Relaxed structures from a DFT study of these cases:
- a Zn vacancy near the interface of amorphous HfO2 on amorphous InGaZn4O7
- a Zn vacancy with added 2 H near the interface of amorphous HfO2 on amorphous InGaZn4O7

They can include metastable forms and reference structures, such as a clean host or a free molecule. Learned potentials proposed many of the starting structures, and made any amorphous part.

A periodic cell (Ga11H2Hf40In11O157Zn43, charge +2), relaxed in r2SCAN:
264
Lattice="11 0 0 0 11 0 0 0 26.5684" pbc="T T T"
O 4.391 8.596 0.223
O 10.985 7.074 0.518
O 3.002 6.44 0.671
In 1.481 2.448 0.917
O 9.759 9.443 0.859
O 6.774 8.935 0.955
Zn 7.342 7.068 1.077
Zn 0.214 10.72 1.079
O 6.196 5.502 1.293
Zn 5.875 1.778 1.498
O 1.303 4.426 1.526
Zn 2.877 8.297 1.529
In 8.021 10.472 1.55
O 5.167 10.955 1.549
O 1.877 9.891 1.601
Zn 4.445 5.92 1.997
O 10.874 1.497 2.055
O 7.799 1.398 2.232
Zn 10.221 7.857 2.171
Zn 3.336 10.997 2.252
Zn 5.544 9.104 2.543
O 2.626 1.79 2.55
O 5.369 3.234 2.62
O 8.912 4.045 2.63
Zn 6.935 4.312 2.671
O 8.461 7.17 2.724
Ga 9.297 2.28 2.768
O 4.288 7.72 2.936
Zn 1.47 5.086 3.307
O 3.456 5.34 3.617
O 0.112 6.466 3.65
O 7.072 9.917 3.614
Zn 0.96 1.741 3.789
In 3.733 3.138 3.824
O 10.212 9.102 3.997
In 9.083 5.606 4.072
O 4.003 10.479 4.087
Zn 8.191 8.522 4.286
Zn 5.804 0.09 4.529
O 9.879 1.77 4.518
O 1.698 3.426 4.517
O 7.131 4.799 4.602
Ga 3.57 6.991 4.603
O 2.168 8.326 4.558
Ga 0.399 7.885 4.813
Zn 10.051 10.845 4.837
O 5.074 1.921 5.039
O 1.215 0.241 5.182
Ga 2.692 9.988 5.214
Zn 6.406 3.255 5.421
O 8.268 7.125 5.593
O 10.019 4.842 5.847
O 4.934 7.266 5.887
Zn 1.018 4.526 6.034
Zn 6.527 6.069 6.039
Zn 9.498 2.952 6.105
O 2.301 6.013 6.101
O 9.035 10.473 6.452
O 0.155 7.843 6.643
O 6.016 10.741 6.564
O 5.296 4.348 6.714
Ga 1.126 1.246 6.77
Zn 4.673 1.317 6.82
O 7.721 2.365 6.803
O 0.295 2.832 7.04
Zn 5.23 8.905 6.976
O 3.172 9.461 6.954
Ga 7.671 0.489 7.114
Zn 3.896 5.519 7.113
In 9.34 6.412 7.258
O 2.843 1.176 7.439
Zn 1.953 7.578 7.538
Zn 10.284 9.377 7.53
O 0.468 10.908 7.933
O 7.367 5.65 7.955
In 6.486 3.706 8.41
O 5.174 2.048 8.544
Ga 2.566 10.517 8.519
O 3.431 6.719 8.571
O 9.401 8.046 8.735
O 10.434 5.485 8.758
O 6.122 8.394 8.762
Zn 0.256 3.738 8.916
O 7.687 0.255 8.986
Zn 3.202 2.398 9.181
O 2.161 4.01 9.16
O 1.974 8.853 9.281
Zn 5.746 0.506 9.577
Zn 4.061 8.392 9.567
In 7.978 9.235 9.572
O 4.177 10.38 9.592
Ga 0.14 0.624 9.679
In 6.305 6.464 9.68
O 10.25 2.208 9.793
O 1.959 0.755 9.922
O 5.174 4.689 9.896
In 3.225 5.447 10.287
Ga 9.897 6.361 10.271
O 7.423 3.459 10.387
Zn 8.087 1.643 10.555
O 10.328 10.263 10.588
O 8.062 6.526 10.886
O 4.605 7.124 10.981
O 3.755 2.329 11.125
In 1.034 8.972 11.133
O 6.287 1.086 11.349
Zn 5.584 3.085 11.366
O 10.218 4.745 11.448
O 0.011 7.258 11.395
H 5.785 9.484 11.485
In 3.498 0.255 11.554
Zn 10.441 2.825 11.643
O 7.771 9.416 11.582
Zn 8.261 4.673 11.679
O 2.302 4.979 12.146
O 5.019 9.616 12.073
Zn 2.398 2.981 12.248
Zn 9.252 10.589 12.218
O 8.995 1.599 12.368
O 1.77 10.426 12.381
O 2.586 7.725 12.489
Zn 0.473 5.744 12.651
Zn 7.905 7.791 12.654
Ga 4.518 7.911 12.711
O 0.731 2.409 12.945
Zn 6.323 0.073 13.071
O 5.089 3.971 13.183
O 6.106 7.066 13.412
O 4.28 0.719 13.495
O 8.146 4.393 13.614
O 9.312 6.881 13.672
O 1.726 7.516 13.68
Zn 3.385 4.935 13.775
Ga 8.381 2.543 13.899
Zn 6.345 5.168 13.941
O 10 9.954 13.903
Zn 0.86 10.81 13.998
O 6.725 1.837 14.136
Zn 10.729 8.114 14.197
O 7.114 9.507 14.161
O 2.861 3.04 14.352
O 4.298 8.542 14.56
Hf 4.836 2.356 14.673
O 0.036 4.949 14.685
Hf 0.839 2.834 14.93
Zn 3.84 10.53 14.937
O 9.761 2.372 15.145
H 0.596 5.545 15.224
O 2.094 9.807 15.334
Hf 8.96 5.814 15.419
O 3.022 5.775 15.453
Hf 6.141 7.968 15.451
O 0.965 0.987 15.561
Hf 8.534 9.916 15.57
Hf 2.614 7.803 15.744
O 6.831 6.013 15.752
O 0.596 7.454 15.902
O 8.648 7.872 15.979
O 4.817 0.851 16.123
O 4.999 3.854 16.095
O 8.219 4.038 16.286
O 7.896 0.664 16.381
O 10.322 9.751 16.509
O 6.653 9.459 16.705
O 1.619 3.467 16.77
O 4.66 7.475 16.803
Hf 8.962 2.27 17.084
Hf 3.258 4.593 17.12
Hf 1.168 10.578 17.093
O 9.799 5.971 17.324
Hf 6.58 4.561 17.441
Hf 10.332 7.919 17.544
Hf 6.096 0.205 17.563
O 2.41 8.851 17.605
O 10.399 0.973 18.038
O 2.138 0.939 18.125
O 7.302 2.792 18.236
O 10.202 3.5 18.232
O 2.82 6.207 18.255
O 4.829 4.364 18.52
Hf 0.935 2.418 18.569
Hf 3.999 8.005 18.575
O 8.742 8.594 18.72
O 4.823 9.943 18.686
O 7.517 5.776 18.765
O 0.185 9.537 18.763
O 7.59 0.265 18.963
O 5.196 1.568 19.193
O 2.336 3.843 19.221
Hf 9.41 5.108 19.252
O 0.4 7.032 19.33
Hf 9.424 10.557 19.523
O 5.601 7.491 19.802
Hf 4.223 3.263 20.114
Hf 1.817 5.671 20.12
Hf 7.662 7.759 20.205
Hf 7.236 1.96 20.297
Hf 4.383 0.01 20.374
O 8.583 3.653 20.438
Hf 1.091 8.811 20.399
O 2.442 10.333 20.432
O 0.67 2.045 20.547
O 2.878 7.608 20.458
O 9.064 1.146 20.734
O 10.931 4.747 20.698
O 8.965 6.459 20.901
O 3.377 1.654 21.139
O 5.93 3.411 21.113
O 8.571 9.429 21.095
O 10.964 10.406 21.108
O 3.602 5.046 21.168
O 6.171 0.494 21.354
Hf 10.03 2.742 21.583
Hf 4.763 7.402 21.686
Hf 1.624 0.698 21.832
O 4.644 9.492 21.791
O 10.991 8.019 22.058
O 6.72 8.122 22.147
O 1.439 6.003 22.265
Hf 10.208 5.945 22.484
O 5.836 5.914 22.602
O 7.878 2.481 22.654
Hf 9.831 9.832 22.79
Hf 6.34 10.148 22.831
O 10.882 1.222 22.926
O 1.811 3.355 23.035
Hf 6.607 4.064 22.967
O 1.799 9.716 22.954
O 10.329 3.978 23.181
Hf 3.039 4.775 23.155
O 3.575 7.236 23.323
O 8.288 5.482 23.433
Hf 1.548 7.732 23.49
O 8.201 10.833 23.455
O 4.672 3.524 23.654
O 8.866 8.216 23.733
O 2.361 1.042 23.782
Hf 7.117 7.1 24.054
O 5.681 0.585 24.201
O 10.963 6.706 24.438
Hf 0.597 2.486 24.494
O 5.904 8.838 24.534
Hf 7.808 1.474 24.643
O 10.839 9.613 24.638
Hf 4.057 1.937 24.887
Zn 9.179 4.127 24.898
O 2.474 5.709 24.88
O 7.235 3.54 24.953
Hf 1.874 10.444 24.972
O 9.584 2.054 25.074
O 5.615 6.09 25.219
O 2.213 8.438 25.282
Hf 3.951 7.179 25.492
Hf 9.881 8.075 25.624
O 2.419 2.909 25.673
O 10.998 4.094 25.738
O 3.669 0.043 25.769
O 8.187 7.037 25.876
O 0.841 0.843 26.061
Hf 5.526 10.163 26.141
O 7.317 0.278 26.238
Zn 5.95 4.381 26.238
O 5.18 2.566 26.384
Hf 1.145 5.582 26.46

A periodic cell (Ga11H2Hf40In11O157Zn43), relaxed in r2SCAN:
264
Lattice="11 0 0 0 11 0 0 0 26.5684" pbc="T T T"
O 4.377 8.611 0.14
O 10.951 7.106 0.554
O 2.943 6.467 0.657
In 1.444 2.51 0.859
O 6.756 8.946 0.911
O 9.706 9.469 0.898
Zn 0.125 10.781 1.037
Zn 7.326 7.083 1.083
O 6.157 5.53 1.301
Zn 5.872 1.775 1.445
Zn 2.836 8.348 1.449
O 1.845 9.951 1.415
O 1.271 4.476 1.486
O 5.147 10.957 1.525
In 7.97 10.487 1.582
O 10.835 1.553 2.013
Zn 4.409 5.985 1.965
Zn 3.295 0.035 2.145
Zn 10.183 7.898 2.197
O 7.768 1.418 2.288
O 2.587 1.825 2.486
Zn 5.5 9.108 2.479
O 5.368 3.222 2.59
O 8.875 4.094 2.651
Zn 6.899 4.343 2.675
O 8.419 7.211 2.744
Ga 9.27 2.328 2.755
O 4.197 7.774 2.876
Zn 1.449 5.157 3.243
O 3.44 5.372 3.579
O 7.017 9.925 3.575
Zn 0.939 1.795 3.739
In 3.699 3.173 3.746
O 0.082 6.488 3.689
O 10.214 9.121 3.967
O 3.917 10.54 4.011
In 9.024 5.659 4.106
Zn 8.152 8.582 4.33
Zn 5.722 0.159 4.397
O 1.675 3.482 4.441
O 9.91 1.828 4.484
O 7.059 4.864 4.593
Ga 3.564 6.998 4.598
O 2.136 8.331 4.589
Zn 10.095 10.891 4.755
Ga 0.356 7.914 4.852
O 4.989 1.988 5.014
O 1.208 0.272 5.14
Ga 2.674 10.009 5.185
Zn 6.329 3.316 5.41
O 8.266 7.17 5.611
O 5.003 7.39 5.707
Zn 0.97 4.601 5.906
O 10 4.901 5.865
Zn 9.496 3.003 6.071
O 2.323 6.022 6.088
Zn 6.453 6.107 6.057
O 8.996 10.498 6.275
O 5.954 10.775 6.391
Ga 1.139 1.249 6.737
O 7.698 2.414 6.667
O 0.136 7.924 6.696
Zn 4.652 1.302 6.784
O 5.288 4.424 6.772
Ga 7.622 0.514 6.913
Zn 5.272 8.931 6.852
O 3.141 9.467 6.936
O 0.335 2.86 6.956
Zn 3.639 5.199 7.314
In 9.362 6.536 7.311
O 2.837 1.126 7.44
Zn 2.091 7.682 7.404
Zn 10.113 9.475 7.56
O 7.465 5.605 7.892
O 0.414 10.964 7.912
In 6.529 3.706 8.387
O 5.172 2.083 8.489
O 3.494 6.758 8.525
O 6.047 8.401 8.624
Ga 2.573 10.492 8.574
O 7.589 0.341 8.715
Zn 0.523 3.876 8.724
O 10.468 5.513 8.747
O 9.073 8.261 8.684
O 2.506 4.104 8.812
Zn 3.259 2.359 9.181
O 1.978 8.881 9.347
Zn 4.198 8.385 9.436
H 1.346 6.97 9.503
Zn 5.777 0.625 9.604
Ga 0.161 0.782 9.589
In 6.748 6.595 9.602
O 4.215 10.411 9.642
In 7.737 9.491 9.736
O 10.684 2.519 9.842
O 1.984 0.818 9.928
O 5.365 5.018 10.027
O 7.316 3.103 10.309
In 3.288 5.499 10.285
O 9.767 10.839 10.348
O 1.3 6.502 10.354
Ga 10.269 6.145 10.459
Zn 8.334 1.372 10.581
O 8.381 5.962 10.872
O 4.028 2.254 11.04
O 6.951 0.033 11.113
O 6.858 8.114 11.214
Zn 5.624 3.435 11.302
O 3.891 7.488 11.287
O 10.374 7.925 11.428
In 3.391 0.178 11.541
In 1.85 8.259 11.472
Zn 8.536 4.146 11.623
O 10.613 4.812 11.731
Zn 10.921 2.848 11.755
Zn 10.442 9.986 11.852
O 1.516 10.207 12.123
O 9.107 2.214 12.204
O 2.579 4.818 12.199
H 10.176 7.543 12.312
Ga 5.289 8.127 12.353
Zn 2.825 2.823 12.476
Zn 7.971 7.052 12.527
O 4.745 9.855 12.592
Zn 6.468 10.842 12.946
O 1.074 2.104 13.087
O 5.24 3.946 13.144
Zn 0.848 5.522 13.067
O 1.471 7.415 13.425
O 3.795 1.055 13.49
O 6.184 6.949 13.498
O 8.213 4.306 13.657
O 10.175 10.039 13.726
O 6.674 1.633 13.849
Zn 3.725 5.087 13.756
O 9.421 6.884 13.808
Zn 0.985 0.171 13.882
Ga 8.355 2.44 13.873
Zn 6.437 5.016 14.21
Zn 10.756 8.24 14.316
O 7.165 9.573 14.267
O 3.067 3.294 14.53
Zn 4.068 10.38 14.62
Hf 4.927 2.271 14.696
O 0.047 4.551 14.664
O 4.467 8.437 14.868
O 2.111 9.94 14.986
Hf 1.217 2.954 15.106
O 9.35 1.602 15.165
Hf 9.298 5.43 15.316
O 3.108 5.944 15.349
Hf 2.52 7.895 15.305
Hf 8.765 10.38 15.3
Hf 6.47 7.95 15.507
O 0.986 1.129 15.741
O 7.3 6.052 15.689
O 5.293 3.949 15.902
O 0.589 7.71 15.995
O 4.831 0.771 16.063
O 8.48 8.46 16.126
O 8.3 3.885 16.25
O 10.401 9.994 16.412
O 7.617 0.464 16.565
O 1.917 3.575 16.916
O 5.253 6.535 17.018
Hf 1.36 10.459 16.961
Hf 3.508 4.888 17.078
O 5.911 9.105 17.074
Hf 8.808 2.131 17.184
O 9.765 6.1 17.188
O 2.798 8.81 17.189
Hf 6.661 4.757 17.397
Hf 10.119 8.109 17.404
Hf 5.893 0.099 17.698
O 10.267 3.554 18.089
O 2.044 0.853 18.158
O 10.185 1.021 18.248
Hf 4.422 7.984 18.173
O 7.271 2.862 18.281
O 4.892 4.233 18.438
O 2.979 6.285 18.393
Hf 0.941 2.426 18.569
O 0.337 9.457 18.592
O 7.645 5.87 18.792
O 8.791 8.685 18.906
O 4.658 9.945 18.928
O 7.471 0.268 19.043
O 5.119 1.524 19.228
Hf 9.552 5.176 19.209
O 2.276 3.817 19.409
O 0.313 6.902 19.355
Hf 9.358 10.637 19.571
O 5.594 7.483 19.809
Hf 4.18 3.249 20.082
Hf 1.817 5.695 20.171
Hf 7.187 2.005 20.303
Hf 7.645 7.724 20.272
O 8.627 3.671 20.363
Hf 1.037 8.777 20.357
O 0.585 2.012 20.529
O 2.367 10.332 20.568
Hf 4.332 10.988 20.562
O 2.705 7.609 20.706
O 8.969 1.154 20.824
O 10.912 4.715 20.753
O 8.967 6.448 20.944
O 10.854 10.348 21.047
O 5.89 3.437 21.106
O 3.325 1.688 21.185
O 3.624 5.085 21.215
O 8.334 9.533 21.278
O 6.146 0.539 21.436
Hf 9.971 2.771 21.583
Hf 4.68 7.354 21.662
Hf 1.562 0.738 21.846
O 4.694 9.448 21.874
O 6.694 7.99 22.144
O 10.954 7.989 22.056
O 1.399 5.925 22.334
Hf 10.189 5.928 22.504
O 7.87 2.546 22.658
O 5.764 5.886 22.656
Hf 6.573 10.046 22.703
O 10.821 1.167 22.945
Hf 9.882 9.86 22.856
O 1.748 3.256 22.957
Hf 6.545 4.065 22.977
O 1.59 9.744 23.021
O 10.305 3.958 23.215
Hf 2.97 4.682 23.153
O 8.274 5.481 23.446
O 3.581 7.28 23.373
Hf 1.557 7.723 23.436
O 4.629 3.478 23.636
O 8.273 10.879 23.553
O 2.342 0.996 23.796
O 8.849 8.238 23.76
Hf 7.095 7.079 24.083
O 5.717 0.591 24.227
Hf 0.539 2.472 24.487
O 10.973 6.731 24.473
O 6.051 8.888 24.5
Hf 7.751 1.491 24.661
O 10.745 9.691 24.765
Hf 4.05 1.88 24.857
Zn 9.134 4.129 24.909
O 2.47 5.658 24.87
O 7.177 3.566 24.971
Hf 1.822 10.43 25.025
O 9.536 2.091 25.106
O 5.595 6.112 25.256
O 2.138 8.406 25.269
Hf 3.904 7.153 25.479
O 2.393 2.908 25.603
Hf 9.851 8.088 25.646
O 10.979 4.101 25.747
O 3.656 0.021 25.761
O 8.183 6.999 25.897
O 0.799 0.89 26.053
Hf 5.547 10.174 26.058
O 7.285 0.355 26.304
Zn 5.896 4.385 26.257
O 5.11 2.582 26.38
Hf 1.093 5.633 26.41

A periodic cell (Ga11H2Hf40In11O157Zn43), relaxed in r2SCAN:
264
Lattice="11 0 0 0 11 0 0 0 26.5684" pbc="T T T"
O 4.379 8.616 0.151
O 10.95 7.114 0.556
O 2.94 6.476 0.662
In 1.442 2.518 0.848
O 6.762 8.956 0.905
O 9.703 9.481 0.891
Zn 0.128 10.786 1.03
Zn 7.326 7.091 1.084
O 6.153 5.542 1.302
Zn 5.87 1.78 1.442
O 1.837 9.952 1.444
O 1.274 4.481 1.485
Zn 2.833 8.353 1.453
O 5.142 10.961 1.536
In 7.97 10.499 1.581
O 10.828 1.564 2.005
Zn 4.405 5.994 1.967
Zn 3.29 0.037 2.156
Zn 10.169 7.91 2.188
O 7.766 1.429 2.292
O 2.585 1.833 2.475
Zn 5.505 9.105 2.467
O 5.363 3.236 2.579
Ga 9.266 2.35 2.744
O 8.865 4.114 2.651
Zn 6.891 4.357 2.676
O 8.409 7.232 2.753
O 4.203 7.782 2.884
Zn 1.443 5.163 3.241
O 3.433 5.384 3.584
O 7.006 9.933 3.57
Zn 0.94 1.808 3.72
In 3.694 3.185 3.733
O 0.077 6.494 3.678
O 10.214 9.135 3.949
O 3.896 10.56 4.033
In 9.013 5.682 4.108
Zn 5.708 0.166 4.381
O 1.673 3.486 4.438
Zn 8.148 8.612 4.354
O 9.906 1.857 4.476
O 7.046 4.888 4.596
Ga 3.566 7.006 4.601
O 2.14 8.332 4.585
Zn 10.081 10.92 4.693
Ga 0.358 7.924 4.824
O 4.993 2.007 4.997
O 1.185 0.275 5.118
Ga 2.653 10.011 5.196
Zn 6.317 3.342 5.408
O 8.265 7.19 5.63
O 4.993 7.385 5.727
Zn 0.962 4.604 5.905
O 9.989 4.917 5.856
Zn 9.474 3.026 6.065
O 2.316 6.015 6.106
Zn 6.466 6.121 6.079
O 8.9 10.497 6.156
O 5.912 10.781 6.388
Ga 1.103 1.274 6.698
O 7.678 2.423 6.664
O 0.121 7.948 6.663
Zn 4.626 1.329 6.755
O 5.275 4.429 6.794
Zn 5.282 8.934 6.841
Ga 7.581 0.527 6.893
O 0.316 2.884 6.944
O 3.093 9.463 6.958
Zn 3.647 5.242 7.349
In 9.374 6.538 7.327
O 2.807 1.15 7.398
Zn 2.003 7.608 7.433
Zn 10.026 9.514 7.405
O 0.319 0.009 7.853
O 7.476 5.591 7.894
In 6.503 3.696 8.394
O 5.156 2.04 8.486
O 3.456 6.859 8.544
Ga 2.58 10.53 8.506
O 6.144 8.378 8.581
O 7.589 0.325 8.692
Zn 0.527 3.888 8.716
O 10.511 5.528 8.733
O 9.154 8.312 8.652
O 2.515 4.121 8.795
Zn 3.254 2.38 9.187
H 0.691 9.023 9.229
O 1.656 8.971 9.279
Zn 4.38 8.328 9.449
Ga 0.135 0.802 9.547
Zn 5.749 0.566 9.581
In 6.789 6.55 9.632
O 4.143 10.297 9.606
In 7.802 9.481 9.738
O 10.694 2.531 9.835
O 1.973 0.792 9.877
O 5.303 5.043 10.016
O 7.297 3.128 10.312
In 3.166 5.565 10.286
O 9.772 10.842 10.346
Ga 10.42 6.149 10.467
Zn 8.295 1.379 10.57
O 1.286 6.487 10.609
O 8.455 5.986 10.853
O 4.038 2.194 11.023
O 6.928 0.014 11.08
O 6.859 8.111 11.196
Zn 5.584 3.47 11.292
O 3.901 7.544 11.272
O 10.311 8.005 11.444
In 3.385 0.149 11.539
Zn 8.573 4.159 11.602
In 1.833 8.195 11.551
O 10.577 4.737 11.734
Zn 10.921 2.797 11.767
Zn 10.437 10.018 11.875
O 1.542 10.166 12.099
O 9.098 2.169 12.19
O 2.636 4.745 12.228
H 10.147 7.599 12.322
Ga 5.303 8.133 12.372
Zn 2.854 2.776 12.495
Zn 8.005 7.055 12.503
O 4.766 9.867 12.583
Zn 6.481 10.846 12.936
Zn 0.891 5.497 12.968
O 1.088 2.057 13.089
O 5.257 3.924 13.158
O 3.803 1.052 13.486
O 6.214 6.943 13.483
O 1.478 7.386 13.506
O 8.229 4.292 13.644
Zn 3.736 5.055 13.797
O 9.424 6.884 13.824
O 10.209 10.04 13.751
Zn 1.003 0.153 13.897
O 6.684 1.614 13.854
Ga 8.36 2.428 13.858
Zn 6.46 5.014 14.191
Zn 10.768 8.219 14.343
O 7.184 9.567 14.25
O 3.076 3.266 14.559
O 0.064 4.54 14.643
Zn 4.081 10.374 14.625
Hf 4.941 2.261 14.708
O 4.483 8.423 14.838
O 2.132 9.933 14.991
Hf 1.218 2.942 15.105
O 9.356 1.6 15.16
Hf 9.319 5.409 15.299
Hf 2.542 7.878 15.326
Hf 8.772 10.384 15.299
O 3.13 5.929 15.381
Hf 6.489 7.941 15.499
O 7.31 6.041 15.678
O 0.986 1.12 15.757
O 5.295 3.931 15.918
O 0.616 7.756 16.042
O 4.838 0.753 16.064
O 8.478 8.462 16.128
O 8.305 3.878 16.247
O 10.388 10.004 16.434
O 7.621 0.464 16.565
O 1.908 3.565 16.92
O 5.277 6.531 17.025
Hf 1.362 10.441 16.962
Hf 3.506 4.864 17.104
O 5.915 9.101 17.061
Hf 8.813 2.131 17.182
O 9.781 6.097 17.17
O 2.83 8.813 17.2
Hf 6.671 4.76 17.391
Hf 10.111 8.106 17.408
Hf 5.903 0.09 17.699
O 10.273 3.553 18.09
O 2.046 0.834 18.164
Hf 4.443 7.976 18.177
O 10.189 1.026 18.257
O 7.281 2.86 18.283
O 2.991 6.282 18.401
O 4.908 4.233 18.452
Hf 0.947 2.413 18.562
O 0.339 9.449 18.6
O 7.665 5.869 18.788
O 8.792 8.685 18.915
O 4.689 9.933 18.941
O 7.481 0.265 19.044
O 5.126 1.52 19.229
Hf 9.567 5.175 19.204
O 2.291 3.816 19.397
O 0.315 6.89 19.361
Hf 9.367 10.637 19.572
O 5.606 7.471 19.819
Hf 4.19 3.246 20.088
Hf 1.825 5.69 20.173
Hf 7.197 2.005 20.3
Hf 7.654 7.72 20.281
O 8.635 3.669 20.366
Hf 1.044 8.774 20.361
O 0.596 2.012 20.529
O 2.377 10.326 20.567
Hf 4.342 10.984 20.564
O 2.709 7.604 20.715
O 8.976 1.151 20.83
O 10.921 4.708 20.757
O 8.973 6.441 20.95
O 10.864 10.347 21.05
O 5.901 3.433 21.111
O 3.333 1.684 21.187
O 3.629 5.077 21.222
O 8.342 9.532 21.286
O 6.155 0.537 21.438
Hf 9.981 2.77 21.581
Hf 4.686 7.355 21.667
Hf 1.569 0.734 21.841
O 4.699 9.447 21.88
O 10.958 7.988 22.061
O 6.7 7.991 22.152
O 1.403 5.923 22.34
Hf 10.198 5.924 22.504
O 7.878 2.545 22.667
O 5.772 5.886 22.66
Hf 6.578 10.047 22.709
O 10.828 1.164 22.946
Hf 9.884 9.863 22.854
O 1.753 3.258 22.955
Hf 6.552 4.064 22.979
O 1.602 9.741 23.018
O 10.311 3.954 23.218
Hf 2.975 4.683 23.159
O 3.586 7.278 23.378
Hf 1.562 7.722 23.439
O 8.282 5.482 23.453
O 4.636 3.478 23.637
O 8.277 10.88 23.561
O 2.349 0.997 23.792
O 8.85 8.242 23.766
Hf 7.099 7.078 24.087
O 5.719 0.59 24.228
Hf 0.543 2.474 24.481
O 10.978 6.732 24.479
O 6.05 8.888 24.507
Hf 7.756 1.496 24.662
O 10.754 9.691 24.762
Hf 4.054 1.88 24.854
Zn 9.138 4.132 24.912
O 2.474 5.662 24.876
O 7.18 3.569 24.977
Hf 1.825 10.432 25.016
O 9.541 2.092 25.111
O 5.596 6.115 25.259
O 2.144 8.41 25.271
Hf 3.908 7.159 25.484
O 2.396 2.911 25.594
Hf 9.852 8.093 25.645
O 3.657 0.023 25.763
O 10.984 4.102 25.75
O 8.187 7 25.902
O 0.805 0.89 26.051
Hf 5.548 10.178 26.059
O 7.277 0.369 26.311
Zn 5.895 4.389 26.259
O 5.108 2.587 26.38
Hf 1.092 5.641 26.409
